Relaxed point defects in SbP3In4 (I-42m)

Each is one defect in a periodic cell, named by the atoms that it adds and removes. Nearby atoms may have rearranged, and its site needn't be the most stable one. Unless it was free, the lattice is the bulk crystal's, which may come from another functional.

One interstitial In atom (In25P18Sb6, charge +1), relaxed in r2SCAN+rVV10:
49
Lattice="3.0228 -9.0685 -6.027 3.0228 9.0685 -6.027 9.0685 -3.0228 6.027" pbc="T T T"
P 6.069 -3.001 -9.06
P 6.012 2.977 -9.059
In 4.635 -4.629 -7.701
In 7.49 -1.423 -7.606
In 4.633 1.353 -7.623
P 5.975 -6.092 -6.097
Sb 9.08 -3.039 -6.007
P 6.09 -0.001 -6.021
P 12.084 -0.005 -6.031
Sb 3.046 2.997 -6.021
P 6.069 6.001 -5.985
Sb 9.045 3.039 -5.941
In 7.365 -4.656 -4.551
In 4.61 -1.469 -4.578
In 13.497 -4.661 -4.477
In 4.616 -7.492 -4.45
In 10.666 -1.394 -4.421
In 7.463 1.402 -4.367
In 4.637 4.626 -4.411
In 10.443 -7.222 -4.226
P 5.829 -3.195 -3.171
P 6.055 -9.067 -3.016
P 12.084 -3.044 -3.044
P 6.064 3.042 -2.979
P 9.093 6.04 -2.98
P 8.834 -5.872 -2.86
P 3.271 -0.142 -2.864
P 9.089 0.009 -2.909
In 7.403 -1.799 -1.813
In 10.761 1.832 -1.778
In 10.504 -10.444 -1.603
In 4.366 -4.535 -1.551
In 10.417 -4.314 -1.57
In 7.573 -7.66 -1.497
In 1.689 -1.612 -1.507
In 4.521 1.645 -1.527
In 7.7 4.419 -1.541
Sb 12.054 -6.038 -0.154
P 9.059 -2.834 -0.012
Sb 6.067 -0.008 0.047
In 9.08 0.02 0.011
P 9.083 2.909 0.001
In 10.557 -7.665 1.497
In 7.673 -4.321 1.52
In 4.446 -1.644 1.63
In 10.713 -1.826 1.813
P 9.283 -5.862 2.823
P 9.066 0.013 2.906
Sb 9.059 -3.032 5.997

One interstitial In atom (In25P18Sb6, charge +3), loosely relaxed in r2SCAN+rVV10:
49
Lattice="3.0228 -9.0685 -6.027 3.0228 9.0685 -6.027 9.0685 -3.0228 6.027" pbc="T T T"
P 6.03 -3.049 -9.045
In 4.788 1.312 -7.754
In 7.549 -1.372 -7.541
In 4.648 -4.635 -7.371
P 6.109 -6.078 -5.954
Sb 9.078 -3.08 -6.015
Sb 2.998 -2.986 -5.966
P 6.032 -0.023 -6.031
Sb 9.049 3.029 -6.026
In 13.488 -4.394 -4.486
In 10.648 -1.375 -4.496
In 7.448 1.414 -4.481
In 4.751 4.597 -4.469
In 4.637 -7.437 -4.413
In 7.45 -4.615 -4.385
In 4.654 -1.423 -4.417
P 9.029 -0.014 -3.056
P 6.043 -9.066 -3.023
P 3.036 -6 -3.023
P 6.054 -3.007 -2.992
P 12.03 -2.952 -3.003
P 3.067 -0.023 -2.979
P 6.037 2.959 -3.002
P 9.027 -6.001 -2.929
In 10.454 1.624 -1.744
In 7.607 4.479 -1.691
In 7.613 -7.649 -1.563
In 4.454 -4.412 -1.566
In 10.505 -4.43 -1.555
In 1.617 -1.637 -1.602
In 7.686 -1.622 -1.589
In 10.384 -10.531 -1.534
In 4.434 1.59 -1.539
Sb 12.136 -0.08 -0.104
Sb 0.075 0.06 -0.064
P 9.054 -9.043 -0.015
P 3.027 -3.006 -0.012
P 9.068 -3.035 -0.013
Sb 6.044 -0.059 -0.026
P 9.043 3.039 0.027
In 7.658 -4.447 1.542
In 10.558 1.522 1.495
In 10.46 -7.663 1.581
In 10.515 -1.757 1.594
In 4.417 -1.604 1.586
In 7.423 1.636 1.605
P 9.076 -6.023 2.984
P 6.059 -3.027 2.967
P 9.12 0.005 3.039

One interstitial In atom (In25P18Sb6, charge -1), loosely relaxed in r2SCAN+rVV10:
49
Lattice="3.0228 -9.0685 -6.027 3.0228 9.0685 -6.027 9.0685 -3.0228 6.027" pbc="T T T"
P 6.117 -3.085 -9.054
P 6.017 2.967 -9.074
P 9.048 -0.043 -9.031
In 4.667 -4.697 -7.693
In 7.499 -1.501 -7.583
In 4.615 1.367 -7.602
P 12.091 -0.034 -6.051
P 5.961 -6.117 -6.047
Sb 9.134 -3.142 -6.049
P 6.06 -0.055 -6.037
Sb 14.991 -3.166 -5.933
Sb 9.032 3.014 -5.948
In 4.56 -1.512 -4.567
In 4.578 -7.559 -4.459
In 7.374 -4.668 -4.529
In 10.636 -1.421 -4.455
In 4.646 4.602 -4.495
In 7.452 1.347 -4.39
In 13.32 -4.842 -4.309
In 11.098 -6.697 -3.708
P 5.874 -3.156 -3.158
P 5.999 2.98 -3.052
P 12.03 -2.996 -3.003
P 8.791 -5.905 -2.862
P 9.056 -0.048 -2.942
P 3.237 -0.159 -2.842
In 10.743 1.772 -1.999
In 7.703 4.351 -1.712
In 10.525 -10.541 -1.585
In 4.396 -4.534 -1.602
In 10.256 -4.234 -1.562
In 7.237 -1.623 -1.625
In 7.57 -7.687 -1.521
In 1.614 -1.614 -1.493
In 4.506 1.61 -1.501
Sb 12.025 -6.013 -0.255
P 9.219 2.935 -0.293
Sb 12.067 0.007 -0.06
P 3.073 -3.057 -0.006
P 9.004 -2.734 0.018
In 9.016 0.25 0.135
Sb 6.125 0.281 0.282
In 10.613 -7.674 1.434
In 7.682 -4.319 1.487
In 4.477 -1.574 1.542
In 10.755 -1.829 1.758
P 9.327 -5.875 2.74
P 6.047 -3.012 2.973
P 9.143 -0.125 2.954

One interstitial In atom (In25P18Sb6, charge -3), loosely relaxed in r2SCAN+rVV10:
49
Lattice="3.0228 -9.0685 -6.027 3.0228 9.0685 -6.027 9.0685 -3.0228 6.027" pbc="T T T"
P 6.099 -3.029 -9.101
P 8.927 -0.086 -8.977
P 5.982 3.048 -9.004
In 5.169 -5.274 -8.11
In 7.368 -1.489 -7.554
In 4.598 1.447 -7.573
Sb 3.251 -3.297 -6.285
Sb 3.053 -9.008 -6.052
Sb 9.058 -3.089 -6.01
P 5.969 -0.036 -5.996
Sb 9.001 2.999 -5.995
P 12.034 -0.018 -5.895
P 6.069 -6.094 -5.771
In 13.55 -4.608 -4.517
In 4.534 -1.569 -4.522
In 4.651 4.64 -4.492
In 10.656 -1.48 -4.377
In 7.401 1.359 -4.418
In 4.592 -7.457 -4.308
In 7.504 -4.678 -4.315
In 9.37 -8.508 -3.628
In 11.66 -6.577 -3.479
P 2.949 -0.115 -3.137
P 5.992 2.987 -3.066
P 8.921 6.042 -3.084
P 6.04 -3.025 -3.029
P 12.13 -3.009 -2.976
P 9.032 -0.055 -3.03
P 9.041 -5.902 -2.731
In 4.163 1.704 -1.753
In 10.425 1.649 -1.683
In 4.446 -4.44 -1.615
In 1.542 -1.623 -1.647
In 7.622 -1.642 -1.58
In 7.617 4.368 -1.64
In 10.291 -10.556 -1.522
In 7.569 -7.749 -1.511
In 10.605 -4.378 -1.339
Sb 5.947 0.105 -0.284
P 2.976 -3.041 -0.099
P 9.055 3.006 -0.109
Sb 12.026 0.056 -0.025
P 9.029 -2.975 0.053
In 4.345 -1.538 1.44
In 10.557 -7.572 1.5
In 7.588 -4.407 1.59
In 10.46 -1.549 1.616
P 9.044 -6.052 2.923
P 8.887 -0.135 3.023

One interstitial In atom (In25P18Sb6, charge +2, atomic moments summing to 0.6 μB), relaxed in r2SCAN+rVV10:
49
Lattice="3.0228 -9.0685 -6.027 3.0228 9.0685 -6.027 9.0685 -3.0228 6.027" pbc="T T T"
P 6.061 -2.996 -9.043
P 6.024 2.977 -9.048
In 4.641 -4.618 -7.668
In 7.488 -1.41 -7.603
In 4.634 1.351 -7.633
P 5.986 -6.086 -6.076
Sb 9.072 -3.029 -6.005
P 6.083 0.01 -6.021
P 12.09 -0.014 -6.03
Sb 3.044 3.021 -6.035
Sb 9.067 3.024 -5.978
P 6.065 6.01 -6.001
In 4.62 -1.448 -4.563
In 7.389 -4.655 -4.537
In 13.514 -4.655 -4.466
In 4.619 -7.493 -4.445
In 10.684 -1.414 -4.43
In 7.457 1.423 -4.394
In 4.631 4.657 -4.404
In 10.479 -7.247 -4.256
P 5.873 -3.159 -3.139
P 6.057 -9.074 -3.024
P 12.09 -3.047 -3.041
P 6.057 3.047 -3
P 9.085 6.03 -2.982
P 8.887 -5.914 -2.88
P 3.213 -0.104 -2.895
P 9.088 0.012 -2.943
In 7.451 -1.778 -1.792
In 10.71 1.824 -1.769
In 10.487 -10.468 -1.595
In 10.459 -4.346 -1.568
In 7.667 4.43 -1.551
In 7.595 -7.689 -1.52
In 4.379 -4.526 -1.549
In 1.664 -1.61 -1.513
In 4.503 1.661 -1.548
Sb 12.056 -6.051 -0.096
P 9.067 -2.879 -0.007
Sb 6.056 -0.015 0.033
In 9.077 0.023 -0.005
P 9.076 2.939 -0.003
In 10.544 -7.693 1.522
In 7.648 -4.346 1.528
In 4.437 -1.661 1.638
In 10.675 -1.779 1.786
P 9.245 -5.898 2.846
P 9.06 0.016 2.939
Sb 9.061 -3.028 6.002

One interstitial Sb atom (In24P18Sb7, charge +1), loosely relaxed in r2SCAN+rVV10:
49
Lattice="3.0228 -9.0685 -6.027 3.0228 9.0685 -6.027 9.0685 -3.0228 6.027" pbc="T T T"
P 5.953 -2.946 -9.05
In 4.55 1.551 -8.59
In 4.685 -4.65 -7.586
In 7.383 -1.361 -7.641
Sb 4.168 0.318 -6.251
Sb 8.972 -3.089 -6.193
P 6.142 -6.052 -6.062
Sb 3.166 -2.917 -6.073
P 6.058 6.073 -5.976
Sb 9.098 2.914 -5.898
Sb 3.208 3.036 -5.94
P 6.415 -0.38 -5.452
In 10.402 -1.294 -4.726
In 13.448 -4.649 -4.556
In 4.698 -7.431 -4.543
In 7.546 -4.684 -4.43
In 4.677 4.749 -4.324
In 7.538 1.463 -4.159
In 4.782 -1.784 -4.003
P 11.802 -3.005 -3.468
P 3.143 -5.798 -3.28
P 6.003 -9.012 -3.002
P 9.166 -6.067 -3.029
P 3.116 -0.053 -2.97
P 9.133 -0.064 -2.896
P 6.056 3.088 -2.926
P 6.216 -3.337 -2.7
In 10.547 -4.369 -1.66
In 10.485 -10.459 -1.569
In 7.667 -7.601 -1.629
In 10.639 1.525 -1.619
In 4.518 1.562 -1.554
In 1.636 -1.581 -1.54
In 7.759 4.417 -1.535
In 4.391 -4.594 -1.365
In 7.749 -1.682 -1.449
P 9.147 2.894 -0.065
Sb 12.088 -12.072 0
P 9.054 -9.012 -0.049
Sb 6.097 -0.043 0.047
P 9.205 -3.064 0.08
In 10.444 -7.454 1.411
In 7.66 -4.401 1.599
In 4.428 -1.58 1.641
In 7.733 1.57 1.587
In 10.551 -1.579 1.656
P 9.105 -6.003 3.022
P 6.057 -3 3.036
P 9.108 -0.004 3.065

One interstitial Sb atom (In24P18Sb7, charge +3), relaxed in r2SCAN+rVV10:
49
Lattice="3.0228 -9.0685 -6.027 3.0228 9.0685 -6.027 9.0685 -3.0228 6.027" pbc="T T T"
P 6.073 -3.024 -9.07
P 9.022 -0.016 -9.02
In 4.869 1.71 -7.824
In 4.712 -4.589 -7.617
In 7.421 -1.431 -7.594
P 6.077 -6.087 -6.114
Sb 3.032 -9.05 -6.031
Sb 3.078 -3.001 -5.998
Sb 9.098 -2.981 -6.005
Sb 3.1 0.012 -5.97
P 5.934 -0.003 -6.002
P 12.072 -0.013 -5.96
Sb 9.103 2.994 -5.962
Sb 3.027 3.075 -6.035
In 7.497 -4.694 -4.551
In 4.71 -7.481 -4.509
In 13.535 -4.622 -4.428
In 10.674 -1.404 -4.355
In 7.425 1.433 -4.41
In 4.698 4.665 -4.448
In 4.918 -1.678 -4.176
P 3.216 -5.841 -3.189
P 8.938 -6.234 -3.122
P 3.039 0.018 -3.13
P 9.052 0.021 -2.996
P 12.09 3.032 -2.97
P 6.086 3.083 -3.013
P 12.148 -3.006 -2.887
P 6.302 -3.206 -2.832
In 10.306 -4.673 -1.775
In 4.51 1.62 -1.66
In 1.611 -1.59 -1.594
In 10.416 1.663 -1.595
In 7.69 4.499 -1.583
In 10.424 -10.491 -1.512
In 7.586 -7.742 -1.52
In 4.504 -4.438 -1.468
In 7.805 -1.597 -1.492
P 3.038 -2.985 -0.024
Sb 6.017 -0.072 -0.048
P 9.063 3.072 0.021
P 9.25 -3.03 0.065
In 7.609 1.6 1.463
In 10.416 -7.586 1.574
In 7.698 -4.427 1.615
In 4.416 -1.604 1.617
In 10.279 -1.317 1.8
P 6.076 -2.989 2.993
P 8.903 0.194 3.179

One interstitial Sb atom (In24P18Sb7, charge -1), loosely relaxed in r2SCAN+rVV10:
49
Lattice="3.0228 -9.0685 -6.027 3.0228 9.0685 -6.027 9.0685 -3.0228 6.027" pbc="T T T"
P 5.935 -3.192 -9.201
In 4.511 1.517 -8.139
In 7.344 -1.527 -7.945
In 4.603 -4.702 -7.614
P 6.65 0.675 -7.166
Sb 3.105 2.894 -6.072
P 6.019 -6.084 -6.023
P 5.996 6.025 -6.002
Sb 14.99 -2.999 -5.942
Sb 8.789 -2.812 -5.948
Sb 8.908 2.829 -5.895
Sb 5.329 0.534 -5.077
In 10.573 -1.266 -4.542
In 4.678 4.503 -4.46
In 4.577 -7.439 -4.426
In 7.467 -4.73 -4.424
In 13.39 -4.68 -4.438
In 4.607 -1.849 -4.101
In 7.554 1.469 -3.842
P 2.946 -5.794 -3.279
P 6.094 -9.115 -3.184
P 11.879 -3.026 -3.205
P 9.071 -6.101 -2.984
P 12.02 3.064 -2.976
P 9.018 6.084 -2.985
P 2.953 -0.117 -2.878
P 6.118 -3.329 -2.759
P 9.239 -0.048 -2.77
P 6.043 3.23 -2.728
In 10.461 -10.454 -1.597
In 7.528 -7.676 -1.62
In 10.428 -4.375 -1.596
In 4.403 1.587 -1.579
In 4.295 -4.616 -1.452
In 7.716 -1.701 -1.545
In 1.478 -1.603 -1.456
In 10.561 1.667 -1.383
In 7.544 4.726 -1.366
P 9.031 -9 -0.061
Sb 12.137 -5.959 -0.114
Sb 6.1 -0.017 -0.085
P 8.946 3.069 -0.016
P 9.032 -3.109 0.098
In 10.381 -7.414 1.415
In 4.502 -1.616 1.471
In 7.503 -4.508 1.598
In 10.538 -1.711 1.599
In 7.646 1.57 1.587
P 9.086 -0.061 2.971

One interstitial Sb atom (In24P18Sb7, charge -3), loosely relaxed in r2SCAN+rVV10:
49
Lattice="3.0228 -9.0685 -6.027 3.0228 9.0685 -6.027 9.0685 -3.0228 6.027" pbc="T T T"
P 8.896 -0.094 -8.984
P 6.151 -3.08 -8.937
In 4.59 1.493 -7.558
In 7.386 -1.429 -7.459
In 4.918 -4.739 -7.432
Sb 9.108 -3.095 -6.051
P 5.945 0.027 -5.963
Sb 15.005 -3.252 -5.851
P 6.161 -6.185 -5.804
In 10.731 -1.416 -4.547
In 7.441 1.476 -4.47
In 4.622 4.705 -4.532
In 4.525 -7.553 -4.422
In 7.501 -4.582 -4.368
In 4.503 -1.398 -4.409
In 13.331 -4.851 -4.188
In 11.256 -6.801 -3.511
P 9.082 -0.074 -3.18
P 5.956 -3.018 -3.054
P 2.835 -0.004 -3.075
P 5.858 3.006 -3.127
P 2.99 -6.036 -3.037
P 12.066 -2.912 -2.96
P 8.905 5.807 -2.929
P 8.975 -5.69 -2.716
In 7.861 -7.853 -1.936
In 10.379 1.644 -1.766
In 7.548 -1.588 -1.669
In 10.503 -10.729 -1.565
In 4.5 -4.529 -1.583
In 1.492 -1.628 -1.618
In 4.277 1.492 -1.624
In 7.563 4.162 -1.58
In 10.413 -4.108 -1.374
Sb 6.752 0.84 -0.664
P 9.132 -9.118 -0.103
Sb 6.148 -6.242 -0.146
Sb 12.116 -6.006 -0.135
P 3.036 -3.02 -0.132
Sb 11.993 0.114 -0.053
P 9.048 2.873 -0.004
P 8.882 -2.828 0.149
In 10.527 -7.631 1.46
In 7.507 -4.48 1.541
In 4.275 -1.726 1.646
In 10.383 -1.423 1.628
Sb 6.474 -0.138 1.873
P 9.056 -6.069 2.883
P 9.266 -0.075 3.381

One interstitial Sb atom (In24P18Sb7, charge +2, atomic moments summing to 0.5 μB), loosely relaxed in r2SCAN+rVV10:
49
Lattice="3.0228 -9.0685 -6.027 3.0228 9.0685 -6.027 9.0685 -3.0228 6.027" pbc="T T T"
P 6.063 -2.985 -9.115
P 9.023 0.004 -9.055
In 4.806 1.667 -7.768
In 4.701 -4.52 -7.62
In 7.397 -1.391 -7.626
P 6.063 -6.067 -6.139
Sb 9.081 -2.967 -6.061
P 5.917 -0.021 -5.994
P 12.051 -0.005 -5.981
Sb 3.133 -2.977 -5.892
Sb 9.094 2.964 -5.934
Sb 3.07 -0.032 -5.838
In 7.531 -4.707 -4.59
In 4.686 -7.454 -4.522
In 13.529 -4.571 -4.487
In 4.681 4.676 -4.484
In 10.675 -1.432 -4.386
In 7.412 1.384 -4.402
In 5.028 -1.618 -3.962
P 3.166 -5.887 -3.156
P 8.962 -6.209 -3.127
P 3.017 0.02 -3.124
P 9.061 -0.02 -2.993
P 12.081 3.001 -2.979
P 6.073 3.082 -3.044
P 12.136 -3.014 -2.936
P 6.398 -3.328 -2.788
In 10.38 -4.693 -1.757
In 4.494 1.629 -1.675
In 7.585 -7.715 -1.55
In 1.605 -1.617 -1.622
In 10.429 1.619 -1.586
In 7.682 4.51 -1.63
In 10.411 -10.449 -1.548
In 4.513 -4.481 -1.479
In 7.86 -1.668 -1.474
P 3.055 -2.986 -0.05
Sb 6.05 -0.069 -0.102
P 9.068 3.093 -0.031
P 9.3 -3.052 0.122
Sb 12.043 0.022 0.058
In 7.6 1.644 1.418
In 10.421 -7.607 1.56
In 7.705 -4.433 1.614
In 4.427 -1.57 1.575
In 10.215 -1.333 1.971
P 6.074 -2.969 2.958
P 8.838 0.317 3.196
Sb 9.09 -2.974 5.954

One interstitial Sb atom (In24P18Sb7, charge -2, atomic moments summing to 0.5 μB), loosely relaxed in r2SCAN+rVV10:
49
Lattice="3.0228 -9.0685 -6.027 3.0228 9.0685 -6.027 9.0685 -3.0228 6.027" pbc="T T T"
P 5.988 3.041 -9.062
P 6.112 -3.015 -8.96
P 8.893 -0.061 -9.022
In 4.598 1.469 -7.567
In 7.39 -1.389 -7.473
In 4.9 -4.651 -7.419
Sb 9.078 -3.033 -6.009
P 5.957 0.035 -5.955
Sb 2.983 8.938 -5.94
P 6.166 -6.128 -5.832
In 10.738 -1.383 -4.515
In 7.464 1.492 -4.476
In 4.594 4.702 -4.511
In 4.537 -7.476 -4.431
In 4.542 -1.397 -4.395
In 13.438 -4.693 -4.284
In 7.511 -4.569 -4.348
In 11.201 -6.975 -3.682
P 2.849 -0.026 -3.062
P 9.088 -0.044 -3.134
P 5.867 3.014 -3.112
P 5.961 -3.027 -3.018
P 12.066 -2.947 -2.96
P 8.862 5.77 -2.895
P 9.074 -5.768 -2.798
In 7.918 -7.913 -1.998
In 7.554 -1.581 -1.657
In 10.409 1.607 -1.663
In 10.465 -10.698 -1.607
In 4.489 -4.553 -1.562
In 1.504 -1.664 -1.631
In 4.252 1.508 -1.628
In 7.488 4.174 -1.485
In 10.422 -4.161 -1.375
Sb 6.714 0.854 -0.69
Sb 6.17 -6.251 -0.175
P 9.134 -9.12 -0.096
Sb 12.111 -5.994 -0.073
P 3.013 -3.056 -0.126
Sb 12.009 0.056 -0.012
P 8.876 -2.865 0.137
P 9.09 2.95 0.079
In 10.489 -7.622 1.485
In 7.473 -4.49 1.551
In 10.381 -1.473 1.63
In 4.206 -1.784 1.683
Sb 6.463 -0.295 1.793
P 9.009 -6.071 2.918
P 9.3 -0.04 3.374

One interstitial P atom (In24P19Sb6, charge +1), relaxed in r2SCAN+rVV10:
49
Lattice="3.0228 -9.0685 -6.027 3.0228 9.0685 -6.027 9.0685 -3.0228 6.027" pbc="T T T"
P 6.065 -2.877 -9.079
P 5.927 3.022 -8.964
In 4.739 -4.444 -7.572
In 7.471 -1.309 -7.618
In 4.502 1.353 -7.531
Sb 9.037 -2.987 -6.069
P 5.983 -6.016 -6.037
Sb 3.024 -3.006 -5.996
P 6.01 0.012 -5.997
Sb 8.997 2.942 -6.024
P 6.041 5.988 -6
In 7.385 -4.563 -4.491
In 13.526 -4.541 -4.549
In 10.664 -1.387 -4.51
In 4.543 -7.407 -4.424
In 4.731 -1.503 -4.415
In 7.409 1.403 -4.385
In 4.64 4.678 -4.345
P 6.022 -9.006 -3.057
P 8.907 -6.046 -3.122
P 12.065 -3.017 -3.078
P 9.103 0.015 -3.02
P 6.055 3.066 -2.968
P 6.085 -3.039 -2.949
P 3.182 -0.142 -2.907
In 10.549 -4.653 -1.823
In 10.561 -10.363 -1.715
In 7.636 -7.657 -1.589
In 4.43 -4.463 -1.579
In 4.424 1.684 -1.555
In 10.498 1.68 -1.642
In 7.7 4.567 -1.635
In 1.619 -1.681 -1.531
In 7.779 -1.606 -1.533
P 9.018 -3.428 -0.269
P 9.091 -9.068 -0.063
Sb 6.03 -0.011 -0.084
P 9.072 3.115 -0.08
Sb 11.962 0.099 0.145
P 9.589 -0.341 1.114
In 10.641 -2.544 1.387
In 7.47 1.822 1.404
In 7.564 -4.497 1.542
In 4.397 -1.55 1.535
In 10.453 -7.661 1.561
P 6.084 -2.919 2.923
P 9.084 -6.002 2.966
P 8.981 0.488 3.031
Sb 9.101 -2.944 5.915

One interstitial P atom (In24P19Sb6, charge +3), relaxed in r2SCAN+rVV10:
49
Lattice="3.0228 -9.0685 -6.027 3.0228 9.0685 -6.027 9.0685 -3.0228 6.027" pbc="T T T"
P 5.929 -3.129 -9.162
P 9.049 -0.028 -9.051
In 4.744 1.36 -7.701
In 7.492 -1.439 -7.604
In 4.634 -4.618 -7.389
P 6.092 -6.066 -5.965
Sb 9.078 -3.1 -6.024
P 6.025 -0.045 -6.045
Sb 3.044 3.004 -6.015
Sb 9.037 3.023 -6.02
In 13.492 -4.361 -4.46
In 10.654 -1.376 -4.511
In 7.448 1.396 -4.48
In 4.641 -7.449 -4.417
In 10.408 -7.401 -4.409
In 7.417 -4.599 -4.385
In 4.63 -1.409 -4.407
In 4.769 4.593 -4.445
P 9.039 -0.025 -3.061
P 3.033 -6.013 -3.026
P 6.042 -2.985 -2.984
P 12.029 -2.931 -2.983
P 3.046 -0.019 -2.962
P 6.072 2.97 -2.986
P 8.979 -5.992 -2.923
In 10.509 1.576 -1.744
In 10.441 -10.484 -1.591
In 7.581 -7.669 -1.552
In 4.453 -4.422 -1.578
In 10.487 -4.431 -1.568
In 1.62 -1.658 -1.581
In 7.684 -1.609 -1.575
In 4.431 1.614 -1.554
In 7.681 4.451 -1.641
Sb 0.072 0.07 -0.08
P 9.069 -9.047 -0.036
P 3.038 -3.025 -0.003
P 9.068 -3.032 -0.009
Sb 6.032 -0.036 -0.027
Sb 12.056 -5.998 0.056
P 9.188 2.901 0.18
In 7.664 -4.457 1.535
P 10.52 1.556 1.512
In 10.471 -7.673 1.571
In 10.525 -1.75 1.585
In 4.425 -1.611 1.58
P 9.2 0.144 2.893
P 9.089 -6.033 2.976
P 6.087 -3.026 2.964

One interstitial P atom (In24P19Sb6, charge -1), relaxed in r2SCAN+rVV10:
49
Lattice="3.0228 -9.0685 -6.027 3.0228 9.0685 -6.027 9.0685 -3.0228 6.027" pbc="T T T"
P 6.003 -3.127 -9.215
In 7.489 -1.402 -8.091
In 4.449 1.349 -7.911
In 4.612 -4.564 -7.615
P 6.56 0.569 -6.928
Sb 3.057 -2.854 -6.07
Sb 8.889 -2.844 -6.116
P 6.001 -5.968 -6.024
Sb 15.049 -3.009 -5.987
Sb 3.134 2.843 -5.976
P 6.061 5.999 -6.031
Sb 8.933 2.799 -5.872
P 6.577 -0.582 -5.108
In 10.58 -1.303 -4.574
In 4.622 -7.425 -4.474
In 13.427 -4.656 -4.474
In 7.393 -4.512 -4.45
In 4.699 4.534 -4.479
In 4.482 -1.407 -4.153
In 7.503 1.367 -3.906
P 6.222 -9.058 -3.277
P 11.883 -3.052 -3.215
P 2.949 -5.999 -3.139
P 8.985 -6.001 -3.043
P 12.114 2.998 -2.99
P 2.866 0.061 -2.868
P 5.949 -3.137 -2.845
P 9.293 -0.052 -2.775
P 6.036 3.127 -2.835
In 10.47 -10.466 -1.603
In 7.575 -7.643 -1.614
In 10.397 -4.393 -1.617
In 7.686 -1.683 -1.598
In 4.382 -4.64 -1.491
In 1.542 -1.635 -1.486
In 4.374 1.669 -1.534
In 10.663 1.575 -1.413
In 7.629 4.579 -1.436
P 9.071 -9.005 -0.065
Sb 6.1 0.028 -0.118
P 9.054 2.998 -0.035
P 9.009 -3.08 0.063
In 4.588 -1.662 1.446
In 10.513 -7.547 1.468
In 7.581 -4.563 1.579
In 10.394 -1.606 1.606
In 7.595 1.65 1.573
P 6.069 -3.045 3.013
P 9.03 0.06 3.012

One interstitial P atom (In24P19Sb6, charge -3), loosely relaxed in r2SCAN+rVV10:
49
Lattice="3.0228 -9.0685 -6.027 3.0228 9.0685 -6.027 9.0685 -3.0228 6.027" pbc="T T T"
P 8.929 0.001 -9.073
P 6.043 -3.005 -9.038
In 7.372 -1.334 -7.653
In 4.776 -4.66 -7.577
In 4.698 1.456 -7.603
Sb 9.103 -2.946 -6.121
Sb 9.129 2.917 -6.063
P 6.139 -6.084 -5.995
Sb 3.026 -3.068 -6.032
Sb 15.063 -2.995 -6.008
P 5.996 -0.008 -5.966
P 12.202 0.035 -5.827
In 7.553 -4.574 -4.496
In 4.627 4.721 -4.511
In 4.618 -7.436 -4.449
In 13.469 -4.643 -4.425
In 4.563 -1.429 -4.418
In 10.736 -1.403 -4.432
In 7.441 1.419 -4.431
P 9.095 -9.143 -3.171
P 6.036 -3.054 -3.092
P 2.87 -0.031 -3.109
P 5.941 3.035 -3.1
P 3.118 -6.009 -2.955
P 9.114 -5.81 -2.96
P 12.14 -2.99 -2.962
P 9.094 -0.002 -3.039
P 9.016 5.767 -3.026
P 12.094 3.032 -2.946
In 4.303 1.59 -1.782
In 7.638 -1.638 -1.696
In 10.415 -10.517 -1.612
In 7.778 -7.719 -1.628
In 10.445 1.623 -1.56
In 7.595 4.291 -1.59
In 4.539 -4.432 -1.534
In 10.515 -4.327 -1.497
In 1.572 -1.574 -1.538
Sb 6.003 0.05 -0.368
P 3.07 -2.977 -0.036
P 8.991 -2.976 0.026
Sb 12.098 0.012 -0.027
P 9.008 2.959 0.072
In 7.65 -4.529 1.581
In 4.533 -1.557 1.553
In 10.41 -1.531 1.559
In 7.545 1.549 1.649
In 10.528 -7.638 1.74
P 9.233 0.045 3.095

One interstitial P atom (In24P19Sb6, charge +2, atomic moments summing to 0.5 μB), loosely relaxed in r2SCAN+rVV10:
49
Lattice="3.0228 -9.0685 -6.027 3.0228 9.0685 -6.027 9.0685 -3.0228 6.027" pbc="T T T"
P 5.995 -3.08 -9.115
P 9.079 -0.036 -9.049
In 7.499 -1.432 -7.6
In 4.669 1.439 -7.6
In 4.649 -4.634 -7.412
P 6.043 -0.037 -6.062
P 6.098 -6.092 -5.978
Sb 9.09 -3.091 -6.029
Sb 3 -2.996 -5.983
Sb 3.018 3.026 -6.015
Sb 9.047 3.019 -6.019
In 10.665 -1.392 -4.493
In 7.449 1.382 -4.482
In 4.71 4.598 -4.47
In 4.648 -7.471 -4.412
In 7.431 -4.612 -4.413
In 13.512 -4.348 -4.441
In 4.653 -1.406 -4.437
P 9.055 -0.015 -3.059
P 3.044 -6.047 -3.021
P 6.053 -2.999 -3.005
P 12.049 -2.934 -2.974
P 3.045 -0.026 -3
P 6.056 2.969 -3.019
P 8.986 -5.999 -2.929
In 10.509 1.585 -1.69
In 7.648 4.451 -1.677
In 10.452 -10.49 -1.592
In 4.463 -4.439 -1.599
In 10.506 -4.437 -1.58
In 1.642 -1.672 -1.604
In 7.708 -1.628 -1.597
In 4.435 1.594 -1.584
In 7.601 -7.677 -1.542
Sb 6.038 -0.059 -0.051
Sb 0.089 0.049 -0.089
P 9.078 -9.066 -0.023
P 3.051 -3.043 -0.013
P 9.086 -3.04 -0.016
P 9.145 2.958 0.128
In 7.687 -4.467 1.533
In 10.495 -7.693 1.579
In 10.522 -1.695 1.571
In 4.437 -1.63 1.572
In 7.372 1.653 1.6
P 10.28 1.787 1.703
P 9.141 0.075 2.939
P 9.096 -6.055 2.974
P 6.095 -3.041 2.965
